Relaxed structures from a DFT study of Al on Hf's site next to N on O's site in HfO2 (P21/c)

They can include metastable forms and reference structures, such as a clean host or a free molecule. Learned potentials proposed many of the starting structures, and made any amorphous part.

A periodic cell (AlHf47NO95, charge +3, net moment 1 μB), relaxed in r2SCAN:
144
Lattice="-4.2421 10.3633 -5.2226 4.2421 10.3633 5.2226 11.0983 -5.1817 -5.2226" pbc="T T T"
Hf 7.705 7.554 -8.935
O 6.155 6.409 -7.88
O 6.545 3.939 -7.699
O 6.687 9.079 -7.707
O 3.349 6.956 -7.006
O 8.464 1.848 -6.919
O 8.61 6.802 -6.867
Hf -0.011 8.005 -6.742
Hf 5.066 8.026 -6.74
Al 6.414 5.226 -6.439
Hf 7.316 0.218 -6.289
Hf 2.205 5.405 -6.338
Hf 2.194 10.604 -6.338
Hf 7.321 10.569 -6.306
O 9.065 -0.815 -6.059
O 4.033 4.422 -6.125
O 3.921 9.547 -6.059
N 8.166 5.902 -6.036
O -1.232 9.452 -5.956
O 9.045 9.468 -6.012
O 5.732 11.712 -5.354
O 10.838 -3.854 -5.305
O 5.734 1.349 -5.33
O 10.906 1.292 -5.337
O 0.638 6.525 -5.339
O 5.717 6.507 -5.307
O 10.874 6.533 -5.324
O 0.62 11.695 -5.338
O 10.851 11.71 -5.314
O 11.065 3.861 -5.225
O 6.217 3.905 -5.137
O 1.126 9.048 -5.124
O 6.211 9.042 -5.118
O 8.301 6.261 -4.724
O 8.051 0.875 -4.396
O 2.919 6.018 -4.41
O 2.936 11.249 -4.431
O 8.035 11.212 -4.416
O -2.175 11.268 -4.391
Hf 9.739 15.303 -4.152
Hf 9.764 -0.214 -4.137
Hf 4.621 4.966 -4.085
Hf -0.451 10.171 -4.124
Hf 4.639 10.172 -4.146
Hf 9.763 10.154 -4.126
Hf 9.905 5.011 -4.003
Hf 12.003 2.328 -3.697
Hf 6.871 2.41 -3.729
Hf 1.798 7.578 -3.74
Hf 6.808 7.624 -3.683
Hf 12.032 7.585 -3.677
Hf 1.782 12.749 -3.711
Hf 6.841 12.736 -3.726
Hf 11.975 12.788 -3.652
O 8.584 3.582 -3.522
O 8.577 13.757 -3.475
O 8.616 -1.736 -3.437
O 3.474 3.439 -3.436
O 3.508 8.628 -3.439
O 8.565 8.657 -3.409
O 3.483 13.844 -3.412
O -1.649 13.778 -3.33
O -1.702 8.787 -3.234
O 5.309 1.269 -2.737
O 10.411 1.258 -2.736
O 0.191 6.448 -2.736
O 5.29 6.443 -2.71
O 10.453 6.449 -2.692
O 0.195 11.642 -2.711
O 5.272 11.603 -2.721
O 10.44 11.621 -2.706
O 5.305 16.805 -2.725
O 5.792 -1.242 -2.509
O 0.694 3.938 -2.505
O 5.786 3.924 -2.505
O 10.938 3.934 -2.515
O 0.716 9.1 -2.526
O 5.806 9.073 -2.503
O 10.894 9.106 -2.493
O 0.722 14.325 -2.486
O 5.807 14.287 -2.512
O 7.691 6.775 -1.971
O 2.506 1.694 -1.81
O 12.724 1.708 -1.822
O 7.619 1.768 -1.843
O 2.488 6.895 -1.806
O 12.733 6.941 -1.772
O 2.495 12.103 -1.79
O 7.561 12.075 -1.806
O 2.522 17.27 -1.817
Hf -0.78 7.828 -1.623
Hf -0.874 2.808 -1.517
Hf 4.226 2.778 -1.528
Hf 9.334 2.81 -1.534
Hf 4.2 7.971 -1.503
Hf 9.322 8.003 -1.527
Hf 9.267 13.083 -1.546
Hf 4.231 13.182 -1.523
Hf -0.74 13.253 -1.475
Hf 1.321 0.211 -1.065
Hf 1.376 5.353 -1.079
Hf 6.44 5.389 -1.092
Hf 11.571 5.418 -1.052
Hf 1.342 10.597 -1.111
Hf 6.402 10.564 -1.071
Hf 1.352 15.823 -1.059
O 3.055 4.272 -0.776
O 8.157 4.299 -0.815
O 13.278 4.322 -0.825
O 3.015 9.48 -0.805
O 8.118 9.453 -0.792
O 3.047 14.692 -0.79
O 4.856 6.499 -0.104
O 9.981 6.54 -0.112
O 4.837 11.691 -0.101
O 0.258 3.809 0.123
O 5.369 3.843 0.118
O 10.467 3.857 0.089
O 5.332 9.023 0.113
O 10.475 9.058 0.107
O 0.288 14.242 0.132
O 5.38 14.205 0.092
O 0.243 19.393 0.14
O 2.078 6.01 0.83
O 12.275 6.036 0.836
O 7.208 6.103 0.755
O 2.017 11.18 0.837
O 7.172 11.236 0.788
O 2.1 16.494 0.852
Hf 3.796 4.942 1.113
Hf 8.902 4.979 1.076
Hf 3.772 10.143 1.106
Hf 8.888 10.15 1.091
Hf 3.807 15.323 1.06
Hf 6.002 7.56 1.526
Hf 11.103 7.576 1.523
Hf 5.989 12.721 1.523
O 2.584 8.622 1.782
O 7.701 8.678 1.834
O 2.639 13.82 1.794
O 4.433 6.443 2.511
O 4.415 11.622 2.517
O 4.9 9.11 2.735
Hf 3.353 7.98 3.701

A periodic cell (AlHf47NO95, charge +2), relaxed in r2SCAN:
144
Lattice="-4.2421 10.3633 -5.2226 4.2421 10.3633 5.2226 11.0983 -5.1817 -5.2226" pbc="T T T"
Hf 7.729 7.527 -8.887
O 6.193 6.402 -7.87
O 6.562 3.945 -7.693
O 6.681 9.083 -7.698
O 3.362 6.927 -7.017
O 8.463 1.852 -6.914
O 8.68 6.746 -6.857
Hf 5.032 2.75 -6.76
Hf -0.014 8.003 -6.743
Hf 5.079 8.005 -6.737
Al 6.604 5.245 -6.415
Hf 7.318 0.22 -6.291
Hf 2.193 5.403 -6.329
Hf 2.202 10.602 -6.338
Hf 7.322 10.578 -6.31
O 9.067 -0.821 -6.055
O 3.943 4.346 -6.069
O 3.921 9.528 -6.057
N 8.384 5.688 -5.954
O -1.227 9.454 -5.964
O 9.044 9.485 -6.012
O 5.732 11.714 -5.36
O 10.844 -3.858 -5.296
O 5.736 1.348 -5.333
O 10.897 1.295 -5.336
O 0.63 6.525 -5.334
O 5.736 6.484 -5.333
O 10.916 6.553 -5.318
O 0.625 11.694 -5.342
O 10.851 11.716 -5.319
O 6.209 3.898 -5.151
O 1.128 9.045 -5.125
O 6.208 9.037 -5.113
O 8.235 6.261 -4.612
O 8.048 0.857 -4.392
O 2.928 6.038 -4.416
O 8.04 11.228 -4.424
O -2.162 11.262 -4.401
O 2.942 11.251 -4.436
Hf 9.773 -0.226 -4.131
Hf 4.625 4.961 -4.108
Hf 9.831 5.052 -4.099
Hf -0.443 10.17 -4.122
Hf 4.644 10.17 -4.145
Hf 9.765 10.158 -4.125
Hf 9.743 15.313 -4.143
Hf 6.877 2.404 -3.733
Hf 11.984 2.358 -3.704
Hf 1.794 7.576 -3.732
Hf 6.819 7.606 -3.705
Hf 12.027 7.579 -3.68
Hf 1.782 12.75 -3.71
Hf 6.846 12.737 -3.726
Hf 11.975 12.787 -3.654
O 8.584 3.554 -3.535
O 8.576 13.779 -3.458
O 8.622 -1.751 -3.435
O 3.467 3.453 -3.415
O 3.5 8.636 -3.436
O 8.561 8.677 -3.402
O 3.484 13.847 -3.412
O -1.69 8.77 -3.256
O -1.65 13.782 -3.329
O 5.309 1.268 -2.736
O 10.412 1.258 -2.741
O 5.291 6.446 -2.725
O 0.185 6.454 -2.726
O 10.44 6.45 -2.716
O 0.224 11.634 -2.72
O 5.278 11.614 -2.727
O 10.444 11.625 -2.709
O 5.302 16.807 -2.731
O 5.795 -1.247 -2.508
O 0.692 3.939 -2.493
O 5.789 3.926 -2.513
O 10.922 3.941 -2.539
O 0.719 9.102 -2.528
O 5.796 9.088 -2.5
O 10.9 9.109 -2.491
O 0.716 14.317 -2.489
O 5.802 14.289 -2.512
O 7.669 6.81 -1.936
O 2.512 1.693 -1.81
O 12.716 1.724 -1.823
O 7.622 1.764 -1.845
O 2.491 6.891 -1.806
O 12.733 6.933 -1.776
O 2.513 12.097 -1.796
O 7.581 12.059 -1.821
O 2.518 17.264 -1.813
Hf 9.34 2.821 -1.555
Hf -0.785 7.852 -1.612
Hf -0.872 2.804 -1.505
Hf 4.229 2.784 -1.527
Hf 4.209 7.974 -1.509
Hf 9.324 8.003 -1.533
Hf -0.78 13.226 -1.473
Hf 4.231 13.184 -1.522
Hf 1.324 0.213 -1.063
Hf 1.37 5.357 -1.066
Hf 6.438 5.394 -1.098
Hf 11.56 5.408 -1.08
Hf 1.349 10.597 -1.108
Hf 6.413 10.567 -1.079
Hf 1.339 15.808 -1.063
O 3.05 4.271 -0.766
O 8.157 4.305 -0.824
O 13.277 4.322 -0.822
O 3.024 9.478 -0.805
O 8.126 9.457 -0.786
O 3.042 14.689 -0.786
O 4.857 6.499 -0.108
O 9.983 6.534 -0.121
O 4.849 11.691 -0.105
O 0.005 9.039 -0.009
O 0.26 3.8 0.142
O 5.368 3.845 0.115
O 10.468 3.856 0.083
O 5.341 9.02 0.115
O 10.477 9.052 0.108
O 0.278 14.246 0.137
O 5.367 14.207 0.104
O 0.241 19.396 0.143
O 2.074 6.021 0.835
O 12.277 6.037 0.823
O 7.204 6.095 0.761
O 2.048 11.196 0.83
O 7.18 11.244 0.79
O 2.09 16.483 0.854
Hf 3.791 4.942 1.117
Hf 8.903 4.977 1.071
Hf 3.781 10.143 1.104
Hf 8.893 10.149 1.091
Hf 3.796 15.323 1.072
Hf 6.003 7.556 1.527
Hf 11.109 7.566 1.519
Hf 5.994 12.724 1.527
O 2.588 8.628 1.782
O 7.702 8.675 1.834
O 2.638 13.821 1.804
O 4.431 6.442 2.509
O 4.422 11.623 2.52
O 4.904 9.108 2.738
Hf 3.347 7.984 3.7

A periodic cell (AlHf47NO95, charge -2), relaxed in r2SCAN:
144
Lattice="-4.2421 10.3633 -5.2226 4.2421 10.3633 5.2226 11.0983 -5.1817 -5.2226" pbc="T T T"
Hf 7.7 2.497 -8.857
Hf 7.711 7.496 -8.906
O 5.996 6.656 -8.152
N 6.715 4.087 -7.676
O 6.669 9.142 -7.719
O 8.515 1.712 -7.019
O 8.385 6.783 -7.015
O 3.355 6.922 -7.016
Hf 5.193 2.913 -6.762
Hf 5.139 7.937 -6.755
Hf -0.022 7.987 -6.751
Hf 7.314 0.237 -6.311
Hf 2.204 5.406 -6.304
Hf 2.218 10.571 -6.303
Hf 7.304 10.581 -6.312
Al 7.474 5.25 -6.212
O 9.029 -0.875 -6.028
O 3.905 4.313 -6.019
O 9.043 4.293 -6.006
O -1.18 9.498 -6.045
O 3.925 9.49 -6.017
O 9.014 9.479 -6.024
O 10.887 -3.865 -5.395
O 5.801 6.452 -5.414
O 5.754 1.348 -5.333
O 10.866 1.338 -5.332
O 0.622 6.519 -5.333
O 10.854 6.504 -5.333
O 0.635 11.702 -5.335
O 5.744 11.689 -5.334
O 10.821 11.708 -5.33
O 6.276 3.854 -5.068
O 1.123 9.023 -5.104
O 6.237 9.006 -5.114
O 8.053 5.995 -4.468
O 8.07 0.894 -4.424
O 2.954 6.065 -4.42
O -2.157 11.229 -4.445
O 2.936 11.227 -4.394
O 8.051 11.219 -4.408
Hf 4.709 4.98 -4.176
Hf 9.769 -0.226 -4.123
Hf 9.77 4.954 -4.134
Hf -0.451 10.145 -4.139
Hf 4.668 10.136 -4.138
Hf 9.786 10.157 -4.127
Hf 9.821 15.353 -4.079
Hf 6.908 7.505 -3.771
Hf 6.879 2.378 -3.703
Hf 11.991 2.373 -3.694
Hf 1.766 7.548 -3.694
Hf 11.985 7.554 -3.701
Hf 1.751 12.74 -3.685
Hf 6.905 12.739 -3.679
O 8.531 -1.645 -3.399
O 3.495 3.478 -3.421
O 8.605 3.454 -3.395
O -1.59 8.627 -3.426
O 3.482 8.641 -3.413
O 8.615 8.615 -3.445
O -1.664 13.799 -3.389
O 3.47 13.832 -3.415
O 8.586 13.844 -3.429
O 5.318 6.453 -2.757
O 5.308 1.262 -2.727
O 10.412 1.27 -2.723
O 0.204 6.432 -2.721
O 10.422 6.439 -2.727
O 0.181 11.608 -2.72
O 5.295 11.632 -2.729
O 10.42 11.63 -2.714
O 5.293 16.806 -2.725
O 5.775 -1.245 -2.493
O 0.684 3.925 -2.493
O 5.799 3.935 -2.481
O 10.919 3.921 -2.486
O 0.701 9.106 -2.489
O 5.806 9.117 -2.511
O 10.91 9.113 -2.493
O 0.644 14.267 -2.477
O 5.787 14.298 -2.494
O 2.519 1.726 -1.825
O 7.619 1.723 -1.787
O 12.729 1.721 -1.798
O 2.517 6.895 -1.794
O 7.625 6.888 -1.833
O 12.734 6.906 -1.802
O 2.499 12.092 -1.794
O 7.632 12.095 -1.815
O 2.495 17.266 -1.807
Hf -0.882 2.81 -1.522
Hf 4.231 2.814 -1.529
Hf 9.342 2.808 -1.513
Hf -0.893 8.002 -1.512
Hf 4.245 7.996 -1.535
Hf 9.336 7.987 -1.532
Hf -0.995 13.106 -1.518
Hf 4.223 13.181 -1.522
Hf 1.337 0.218 -1.115
Hf 1.327 5.394 -1.08
Hf 6.443 5.405 -1.093
Hf 11.569 5.398 -1.07
Hf 1.327 10.579 -1.087
Hf 6.462 10.607 -1.115
Hf 1.3 15.767 -1.064
O 3.039 4.295 -0.785
O 8.153 4.31 -0.8
O 13.271 4.308 -0.807
O 3.056 9.499 -0.818
O 8.164 9.495 -0.822
O 3.031 14.684 -0.811
O 4.867 6.509 -0.122
O 9.959 6.519 -0.121
O 4.877 11.704 -0.127
O 0.234 3.836 0.118
O 5.356 3.85 0.129
O 10.463 3.844 0.119
O 0.265 9.029 0.123
O 5.366 9.024 0.101
O 10.469 9.034 0.111
O 0.227 14.202 0.123
O 5.345 14.222 0.114
O 0.263 19.399 0.064
O 2.066 6.036 0.825
O 12.255 6.046 0.815
O 7.184 6.055 0.801
O 2.073 11.232 0.809
O 7.184 11.236 0.799
O 2.042 16.423 0.816
Hf 3.775 4.935 1.117
Hf 8.907 4.967 1.089
Hf 3.8 10.146 1.075
Hf 8.908 10.157 1.079
Hf 3.75 15.353 1.087
Hf 6 7.551 1.519
Hf 11.124 7.563 1.527
Hf 6.019 12.756 1.51
O 2.618 8.639 1.794
O 7.721 8.642 1.79
O 2.61 13.819 1.801
O 4.43 6.429 2.497
O 4.447 11.624 2.468
O 4.928 9.107 2.702
Hf 3.349 8.004 3.707
